Relaxed structures: P63/m Ti3Se4(10-10) on F-43m BeSe(110)

1 cell of Ti3Se4(10-10) on 2 of BeSe(110), with [0001] along [1-10]; the film is strained by +4.6% and +2.2% in the plane and −2.4% along its normal. The learned potential PET-MAD placed the film on the substrate, for up to three pairs of terminations. DFT then relaxed up to 6 Å on each side of the interface, with the rest of the substrate held and the rest of the film rigid, and the same atoms of each slab alone.

The interface (20 Be, 36 Se and 12 Ti atoms), relaxed in r2SCAN+rVV10:
68
Lattice="3.6455 0 0 0 10.311 0 0 0 48" pbc="T T F"
Se 0.002 1.208 7.416
Se 0.002 6.363 7.416
Be 1.825 2.209 7.964
Be 1.825 7.365 7.964
Be 0.003 0.011 9.294
Be 0.003 5.167 9.294
Se 1.824 3.871 9.357
Se 1.824 9.027 9.357
Se 0.001 1.28 11.164
Be 1.824 2.573 11.186
Se 0.001 6.436 11.164
Be 1.824 7.729 11.186
Be 0 0 12.985
Se 1.823 3.867 12.985
Be 0 5.155 12.985
Se 1.823 9.022 12.985
Se 0 1.289 14.808
Be 1.823 2.578 14.808
Se 0 6.444 14.808
Be 1.823 7.733 14.808
Be 0 0 16.631
Se 1.823 3.867 16.631
Be 0 5.155 16.631
Se 1.823 9.022 16.631
Se 0 1.289 18.453
Be 1.823 2.578 18.453
Se 0 6.444 18.453
Be 1.823 7.733 18.453
Be 0 5.126 20.234
Be 0 0.022 20.298
Se 1.823 3.849 20.279
Se 1.823 9.035 20.253
Be 1.823 7.696 22.017
Se 0 1.328 22.137
Se 0 6.429 22.057
Be 1.823 2.626 22.188
Be 0 4.81 23.507
Se 1.823 8.975 23.79
Be 0 0.08 23.954
Se 1.823 3.831 24.071
Ti 0 8.476 25.679
Se 0.001 0.665 26.081
Se 1.823 7.271 26.934
Ti 1.824 9.801 27.578
Se 1.824 1.75 29.069
Se 0.001 9.033 29.332
Se 0 5.263 29.441
Ti 1.823 7.101 29.527
Ti 0.001 2.717 30.593
Ti 1.824 10.19 30.839
Ti 0 5.884 31.903
Se 1.824 3.918 32.048
Se 1.821 7.703 31.991
Se 0.002 0.829 32.366
Ti 0 3.125 33.733
Se 3.644 5.578 34.504
Se 1.823 2.167 35.254
Ti 1.822 4.62 36.028
Se 1.821 6.864 37.507
Se 0 10.243 37.566
Se 3.644 3.735 37.69
Ti 1.822 1.788 37.801
Ti 3.644 7.837 39.058
Ti 1.824 4.906 39.159
Ti 3.641 0.523 39.935
Se 1.819 2.33 40.308
Se 1.823 9.052 40.554
Se 3.644 5.858 40.655

The strained slab of P63/m Ti3Se4(10-10) alone (16 Se and 12 Ti atoms), relaxed in r2SCAN+rVV10:
28
Lattice="3.6455 0 0 0 10.311 0 0 0 28" pbc="T T F"
Ti 3.632 8.591 6.615
Se 0.004 0.631 6.831
Se 1.809 7.272 7.631
Ti 1.826 9.851 8.384
Se 1.824 1.799 9.828
Se 0 9.043 10.104
Se 3.645 5.288 10.193
Ti 1.822 7.112 10.28
Ti 0.001 2.748 11.349
Ti 1.824 10.226 11.588
Ti 0 5.913 12.657
Se 1.821 7.732 12.745
Se 1.824 3.947 12.802
Se 0.002 0.858 13.12
Ti 3.645 3.154 14.487
Se 3.644 5.607 15.258
Se 1.822 2.196 16.008
Ti 1.822 4.649 16.782
Se 1.821 6.893 18.261
Se 3.645 10.272 18.32
Se 3.644 3.763 18.444
Ti 1.822 1.817 18.555
Ti 3.644 7.866 19.812
Ti 1.824 4.935 19.913
Ti 3.641 0.552 20.689
Se 1.819 2.359 21.062
Se 1.822 9.081 21.308
Se 3.644 5.887 21.409

The interface (20 Be, 36 Se and 12 Ti atoms), relaxed in r2SCAN+rVV10:
68
Lattice="3.6455 0 0 0 10.311 0 0 0 48" pbc="T T F"
Se 0.002 1.208 6.533
Se 0.002 6.363 6.533
Be 1.825 2.209 7.081
Be 1.825 7.365 7.081
Be 0.003 0.011 8.411
Be 0.003 5.167 8.411
Se 1.824 3.871 8.473
Se 1.824 9.027 8.473
Se 0.001 1.28 10.281
Be 1.824 2.573 10.303
Se 0.001 6.436 10.281
Be 1.824 7.729 10.303
Be 0 0 12.102
Se 1.823 3.867 12.102
Be 0 5.155 12.102
Se 1.823 9.022 12.102
Se 0 1.289 13.925
Be 1.823 2.578 13.925
Se 0 6.444 13.925
Be 1.823 7.733 13.925
Be 0 0 15.747
Se 1.823 3.867 15.747
Be 0 5.155 15.747
Se 1.823 9.022 15.747
Se 0 1.289 17.57
Be 1.823 2.578 17.57
Se 0 6.444 17.57
Be 1.823 7.733 17.57
Se 1.822 3.862 19.409
Be 3.645 5.152 19.376
Se 1.822 9.005 19.399
Be 3.645 10.294 19.355
Se 3.644 1.319 21.169
Be 1.822 2.572 21.243
Se 3.645 6.408 21.191
Be 1.822 7.717 21.266
Be 3.644 10.009 22.569
Be 3.644 4.995 22.936
Se 1.821 9.029 23.109
Se 1.821 3.706 23.196
Se 3.644 6.468 24.554
Ti 1.821 5.163 25.593
Se 3.644 3.881 27.081
Se 1.821 7.159 27.152
Se 3.643 0.206 27.279
Ti 1.821 2 27.563
Ti 3.643 8.091 28.616
Ti 1.822 5.133 28.687
Ti 3.643 0.904 29.751
Se 1.821 2.741 29.952
Se 1.82 9.287 29.99
Se 3.645 6.1 30.254
Ti 3.642 8.396 31.621
Se 3.641 0.538 32.392
Se 1.82 7.438 33.142
Ti 1.819 9.891 33.915
Se 1.821 1.868 35.287
Se 3.643 9.092 35.599
Se 3.642 5.309 35.662
Ti 1.82 7.154 35.785
Ti 3.644 2.824 36.836
Ti 1.822 10.296 37.022
Ti 3.641 6.038 37.979
Se 1.817 7.812 38.289
Se 1.82 4.133 38.388
Se 3.644 0.893 38.57
Ti 0.004 2.959 39.95
Se 1.829 2.746 41.551

The strained slab of P63/m Ti3Se4(10-10) alone (16 Se and 12 Ti atoms), relaxed in r2SCAN+rVV10:
28
Lattice="3.6455 0 0 0 10.311 0 0 0 30.72" pbc="T T F"
Se 3.644 5.217 6.65
Ti 1.821 4.933 8.225
Se 1.821 7.03 9.556
Se 3.644 3.792 9.799
Se 3.643 0.131 9.852
Ti 1.821 1.914 10.179
Ti 3.643 7.984 11.087
Ti 1.821 5.093 11.287
Ti 3.643 0.803 12.333
Se 1.82 9.168 12.512
Se 1.82 2.642 12.569
Se 3.645 6.041 12.811
Ti 3.642 8.336 14.178
Se 3.641 0.478 14.949
Se 1.819 7.379 15.699
Ti 1.819 9.832 16.473
Se 1.821 1.809 17.845
Se 3.642 5.25 18.219
Se 3.643 9.033 18.156
Ti 1.82 7.095 18.343
Ti 3.643 2.764 19.393
Ti 1.822 10.236 19.579
Ti 3.641 5.979 20.536
Se 1.817 7.753 20.846
Se 1.82 4.074 20.945
Se 3.643 0.834 21.127
Ti 0.004 2.899 22.508
Se 1.828 2.686 24.108

The interface (20 Be, 36 Se and 12 Ti atoms), relaxed in r2SCAN+rVV10:
68
Lattice="3.6455 0 0 0 10.311 0 0 0 48" pbc="T T F"
Se 0.002 1.208 7.12
Se 0.002 6.363 7.12
Be 1.825 2.209 7.668
Be 1.825 7.365 7.668
Be 0.003 0.011 8.998
Be 0.003 5.167 8.998
Se 1.824 3.871 9.06
Se 1.824 9.027 9.06
Se 0.001 1.28 10.868
Be 1.824 2.573 10.89
Se 0.001 6.436 10.868
Be 1.824 7.729 10.89
Be 0 0 12.689
Se 1.823 3.867 12.689
Be 0 5.155 12.689
Se 1.823 9.022 12.689
Se 0 1.289 14.512
Be 1.823 2.578 14.512
Se 0 6.444 14.512
Be 1.823 7.733 14.512
Be 0 0 16.334
Se 1.823 3.867 16.334
Be 0 5.155 16.334
Se 1.823 9.022 16.334
Se 0 1.289 18.157
Be 1.823 2.578 18.157
Se 0 6.444 18.157
Be 1.823 7.733 18.157
Be 3.644 10.284 19.932
Se 1.822 3.905 19.981
Be 3.644 5.185 20.022
Se 1.822 8.988 19.964
Se 3.644 1.376 21.688
Be 1.82 2.615 21.791
Be 1.821 7.694 21.819
Se 3.643 6.4 21.933
Be 0 10.112 23.097
Se 1.823 9.108 23.493
Se 1.817 3.716 23.726
Be 3.64 4.961 23.714
Se 3.635 5.201 26.143
Se 3.635 1.426 26.374
Se 1.81 8.203 26.365
Ti 1.812 3.278 26.53
Ti 3.633 9.216 27.739
Ti 1.812 6.206 27.843
Ti 3.634 2.039 28.855
Se 1.811 3.852 29.003
Se 1.811 0.138 29.102
Se 3.634 7.217 29.384
Ti 3.634 9.561 30.742
Se 3.633 1.703 31.513
Se 1.811 8.604 32.263
Ti 1.811 0.746 33.036
Se 1.813 3.034 34.409
Se 3.635 10.258 34.72
Se 3.634 6.475 34.783
Ti 1.81 8.294 34.869
Ti 3.636 3.952 35.953
Ti 1.815 1.166 36.171
Ti 3.636 7.126 37.224
Se 1.809 8.951 37.328
Se 1.811 5.184 37.388
Se 3.636 2.106 37.701
Ti 3.637 4.373 39.13
Se 3.62 6.914 39.885
Se 1.813 3.297 40.66
Ti 1.799 5.638 40.94

The strained slab of P63/m Ti3Se4(10-10) alone (16 Se and 12 Ti atoms), relaxed in r2SCAN+rVV10:
28
Lattice="3.6455 0 0 0 10.311 0 0 0 28" pbc="T T F"
Se 1.809 8.342 6.601
Se 3.632 5.166 6.665
Se 3.632 1.567 6.926
Ti 1.809 3.397 7.249
Ti 3.631 9.329 8.077
Ti 1.809 6.342 8.207
Ti 3.631 2.121 9.423
Se 1.808 0.176 9.552
Se 1.808 3.979 9.639
Se 3.631 7.345 9.737
Ti 3.631 9.594 11.215
Se 3.63 1.736 11.986
Se 1.808 8.636 12.736
Ti 1.808 0.778 13.509
Se 1.81 3.066 14.882
Se 3.632 10.29 15.193
Se 3.631 6.508 15.256
Ti 1.807 8.326 15.342
Ti 3.633 3.984 16.426
Ti 1.812 1.198 16.644
Ti 3.633 7.159 17.697
Se 1.806 8.983 17.801
Se 1.808 5.216 17.861
Se 3.633 2.138 18.174
Ti 3.634 4.406 19.603
Se 3.618 6.947 20.358
Se 1.81 3.329 21.133
Ti 1.796 5.671 21.413
